Relaxed structures from a DFT study of the ligand transfer F* + SiHCl(CH3)2 → H* + SiFCl(CH3)2, which hands H to a top Hf atom (originally bonded to 5 F and 1 O) on amorphous HfO2 with 6.7 F per nm²

They can include metastable forms and reference structures, such as a clean host or a free molecule. Learned potentials proposed many of the starting structures, and made any amorphous part.

A slab (C2ClF8H13Hf28O55Si), relaxed in r2SCAN+rVV10 with the first 49 atoms held:
108
Lattice="11.0452 0 0 -0.3012 10.8186 0 0 0 30" pbc="T T F"
H 3.936 6.808 6
O 4.147 7.473 6.655
H 0.503 1.544 7.021
H 2.618 3.776 7.005
O 1.034 0.885 7.479
O 1.971 3.436 7.627
H 6.892 8.544 7.691
O 1.544 9.102 7.87
O 9.528 8.735 8.066
Hf 3.057 7.979 8.209
H 4.377 10.627 8.22
O 2.018 6.307 8.3
O 4.565 9.685 8.312
O 6.901 8.257 8.61
Hf -0.088 9.996 8.559
O 10.165 4.413 8.75
Hf 2.333 1.742 8.914
O 4.261 1.958 8.916
Hf 1.026 4.792 8.981
H 6.879 6.044 8.958
O 9.872 0.572 9.287
O 6.962 5.309 9.578
O 7.571 2.533 9.751
Hf 8.725 8.243 9.782
O 1.72 0.124 9.932
Hf 5.617 9.168 10.042
O 1.548 3.061 10.13
Hf 8.717 4.309 10.109
O 3.958 7.954 10.117
Hf 5.618 2.347 10.356
O 9.403 6.454 10.389
O 10.53 9.066 10.431
O 5.564 0.263 10.567
Hf 8.797 1.012 10.78
O 7.66 9.826 10.836
O 0.983 5.385 10.872
O 5.046 4.194 10.951
O 6.887 7.56 10.973
O 9.74 2.813 11.216
Hf 6.206 5.764 11.69
O 1.466 8.172 11.661
Hf 0.733 10.249 11.7
Hf -0.152 6.857 11.828
Hf 0.517 3.438 11.92
O 7.726 4.499 11.956
O 4.279 2.079 12.061
O 6.846 1.814 12.203
Hf 3.387 7.977 12.179
O 5.192 9.052 12.168
O 9.94 0.182 12.265
O 0.976 1.488 12.342
O 4.183 6.145 12.362
O 10.289 5.047 12.601
O 2.763 10.181 12.578
Hf 5.184 0.326 12.652
Hf 4.038 3.958 12.817
O 9.395 8.117 12.821
Hf 7.382 8.715 12.761
O 2.055 4.103 13.186
O 6.857 6.84 13.392
Hf 7.39 3.185 13.608
O 6.702 10.46 13.575
O 5.777 4.403 13.661
O 0.402 9.88 13.726
O 0.398 6.85 13.933
Hf 10.726 1.055 13.982
O -0.039 3.143 14.192
O 2.968 8.079 14.237
O 8.798 1.783 14.327
O 4.412 0.145 14.526
O 3.792 2.74 14.552
Hf 10.298 5.124 14.585
Hf 2.22 10.103 14.731
O 8.315 4.726 14.753
Hf 10.11 8.601 14.768
O 7.867 8.64 14.943
O 1.54 1.161 15.002
O 6.411 1.935 15.005
Hf 1.905 3.286 15.118
Hf 7.486 6.589 15.246
Hf 7.791 0.285 15.254
O 9.516 10.509 15.343
O 3.305 5.16 15.393
Hf 1.901 6.85 15.405
O 9.485 6.801 15.627
O 0.842 5.012 15.839
F 5.473 7.106 15.78
Hf 4.628 1.59 15.918
O 0.939 8.6 15.873
F 3.333 0.001 16.636
F 6.226 0.114 16.643
H 10.936 2.444 16.605
F 5.183 3.498 16.824
Hf 4.627 5.484 16.788
F 2.827 2.614 16.883
F 6.771 5.532 16.915
F 3.167 7.052 17.058
H 0.021 10.416 17.605
Cl 8.562 1.472 17.786
Si 10.634 1.918 17.958
C 0.5 0.372 18.351
H 1.573 0.581 18.352
F 4.198 5.276 18.627
H 10.181 4.146 18.899
C 10.78 3.283 19.192
H 0.781 3.597 19.248
H -0.088 10.811 19.334
H 10.465 2.961 20.186

A slab (C2ClF8H13Hf28O55Si), relaxed in r2SCAN+rVV10 with the first 49 atoms held:
108
Lattice="11.0452 0 0 -0.3012 10.8186 0 0 0 30" pbc="T T F"
H 3.936 6.808 6
O 4.147 7.473 6.655
H 0.503 1.544 7.021
H 2.618 3.776 7.005
O 1.034 0.885 7.479
O 1.971 3.436 7.627
H 6.892 8.544 7.691
O 1.544 9.102 7.87
O 9.528 8.735 8.066
Hf 3.057 7.979 8.209
H 4.377 10.627 8.22
O 2.018 6.307 8.3
O 4.565 9.685 8.312
O 6.901 8.257 8.61
Hf -0.088 9.996 8.559
O 10.165 4.413 8.75
Hf 2.333 1.742 8.914
O 4.261 1.958 8.916
Hf 1.026 4.792 8.981
H 6.879 6.044 8.958
O 9.872 0.572 9.287
O 6.962 5.309 9.578
O 7.571 2.533 9.751
Hf 8.725 8.243 9.782
O 1.72 0.124 9.932
Hf 5.617 9.168 10.042
O 1.548 3.061 10.13
Hf 8.717 4.309 10.109
O 3.958 7.954 10.117
Hf 5.618 2.347 10.356
O 9.403 6.454 10.389
O 10.53 9.066 10.431
O 5.564 0.263 10.567
Hf 8.797 1.012 10.78
O 7.66 9.826 10.836
O 0.983 5.385 10.872
O 5.046 4.194 10.951
O 6.887 7.56 10.973
O 9.74 2.813 11.216
Hf 6.206 5.764 11.69
O 1.466 8.172 11.661
Hf 0.733 10.249 11.7
Hf -0.152 6.857 11.828
Hf 0.517 3.438 11.92
O 7.726 4.499 11.956
O 4.279 2.079 12.061
O 6.846 1.814 12.203
Hf 3.387 7.977 12.179
O 5.192 9.052 12.168
O 9.964 0.179 12.249
O 0.983 1.5 12.356
O 4.18 6.146 12.36
O 10.299 5.041 12.615
O 2.767 10.186 12.581
Hf 5.182 0.326 12.651
Hf 4.036 3.958 12.816
O 9.4 8.117 12.818
Hf 7.381 8.713 12.76
O 2.049 4.098 13.192
O 6.858 6.839 13.39
Hf 7.392 3.191 13.6
O 6.7 10.458 13.569
O 5.775 4.407 13.653
O 0.412 9.887 13.729
O 0.402 6.852 13.936
Hf 10.734 1.058 13.987
O 2.972 8.087 14.239
O 8.797 1.774 14.268
O -0.042 3.138 14.256
O 4.423 0.147 14.532
O 3.8 2.738 14.547
Hf 10.305 5.121 14.601
Hf 2.228 10.107 14.737
O 8.318 4.727 14.753
Hf 10.117 8.599 14.762
O 7.872 8.637 14.936
O 1.528 1.171 15.035
O 6.421 1.943 15.004
Hf 1.92 3.296 15.128
Hf 7.796 0.3 15.236
Hf 7.492 6.59 15.245
O 9.513 10.507 15.332
O 3.314 5.165 15.389
Hf 1.907 6.855 15.409
O 9.491 6.806 15.632
O 0.855 5.019 15.85
F 5.479 7.111 15.774
Hf 4.636 1.597 15.923
O 0.945 8.605 15.874
F 3.34 0.002 16.635
F 6.267 0.127 16.658
F 5.206 3.51 16.814
Hf 4.639 5.491 16.785
F 2.864 2.622 16.877
F 6.781 5.547 16.918
F 3.176 7.055 17.058
H 0.616 0.035 17.373
Cl 8.759 1.852 17.478
H 8.704 9.22 17.598
C 0.448 0.41 18.383
H 0.914 1.394 18.459
F 4.237 5.298 18.63
C 8.504 9.663 18.577
H 7.425 9.781 18.694
Si 9.697 0.458 18.786
H 0.665 10.559 19.075
H 8.854 8.954 19.332
H 9.422 1.04 20.118

A slab (C2ClF8H13Hf28O55Si), relaxed in r2SCAN+rVV10 with the first 49 atoms held:
108
Lattice="11.0452 0 0 -0.3012 10.8186 0 0 0 30" pbc="T T F"
H 3.936 6.808 6
O 4.147 7.473 6.655
H 0.503 1.544 7.021
H 2.618 3.776 7.005
O 1.034 0.885 7.479
O 1.971 3.436 7.627
H 6.892 8.544 7.691
O 1.544 9.102 7.87
O 9.528 8.735 8.066
Hf 3.057 7.979 8.209
H 4.377 10.627 8.22
O 2.018 6.307 8.3
O 4.565 9.685 8.312
O 6.901 8.257 8.61
Hf -0.088 9.996 8.559
O 10.165 4.413 8.75
Hf 2.333 1.742 8.914
O 4.261 1.958 8.916
Hf 1.026 4.792 8.981
H 6.879 6.044 8.958
O 9.872 0.572 9.287
O 6.962 5.309 9.578
O 7.571 2.533 9.751
Hf 8.725 8.243 9.782
O 1.72 0.124 9.932
Hf 5.617 9.168 10.042
O 1.548 3.061 10.13
Hf 8.717 4.309 10.109
O 3.958 7.954 10.117
Hf 5.618 2.347 10.356
O 9.403 6.454 10.389
O 10.53 9.066 10.431
O 5.564 0.263 10.567
Hf 8.797 1.012 10.78
O 7.66 9.826 10.836
O 0.983 5.385 10.872
O 5.046 4.194 10.951
O 6.887 7.56 10.973
O 9.74 2.813 11.216
Hf 6.206 5.764 11.69
O 1.466 8.172 11.661
Hf 0.733 10.249 11.7
Hf -0.152 6.857 11.828
Hf 0.517 3.438 11.92
O 7.726 4.499 11.956
O 4.279 2.079 12.061
O 6.846 1.814 12.203
Hf 3.387 7.977 12.179
O 5.192 9.052 12.168
O 9.954 0.184 12.264
O 0.985 1.501 12.348
O 4.183 6.147 12.361
O 10.293 5.045 12.61
O 2.787 10.202 12.587
Hf 5.148 0.309 12.657
Hf 7.387 8.711 12.734
Hf 4.031 3.964 12.802
O 9.412 8.121 12.803
O 2.046 4.118 13.18
O 6.858 6.841 13.389
O 6.684 10.446 13.514
Hf 7.376 3.161 13.629
O 5.768 4.378 13.658
O 0.43 9.902 13.722
O 0.397 6.862 13.928
Hf 10.747 1.076 13.99
O -0.04 3.158 14.242
O 2.971 8.104 14.232
O 8.816 1.797 14.322
O 3.781 2.767 14.543
O 4.45 0.152 14.585
Hf 10.285 5.132 14.591
O 8.296 4.745 14.758
Hf 10.138 8.616 14.752
Hf 2.229 10.124 14.756
O 7.9 8.678 14.89
O 1.542 1.2 15.026
O 6.434 1.855 15.119
Hf 1.903 3.334 15.121
Hf 7.856 0.186 15.178
Hf 7.502 6.622 15.242
O 9.571 10.52 15.342
O 3.297 5.229 15.374
Hf 1.891 6.868 15.391
O 9.491 6.827 15.618
F 5.473 7.182 15.727
O 0.832 5.038 15.843
Hf 4.599 1.671 15.939
O 0.953 8.629 15.862
F 3.316 0.013 16.642
F 5.214 3.658 16.665
Hf 4.629 5.59 16.762
F 2.831 2.719 16.871
F 6.779 5.669 16.945
F 6.655 10.659 16.869
F 3.139 7.112 17.055
H 4.75 9.037 17.678
Cl 5.123 1.503 18.642
F 4.268 5.377 18.617
C 4.916 9.07 18.753
H 5.99 9.116 18.939
H 4.512 8.156 19.199
H 2.613 10.566 19.278
Si 4.068 10.521 19.515
C 4.473 10.732 21.312
H 5.551 10.797 21.468
H 4.311 0.812 21.722
H 4.101 9.872 21.873
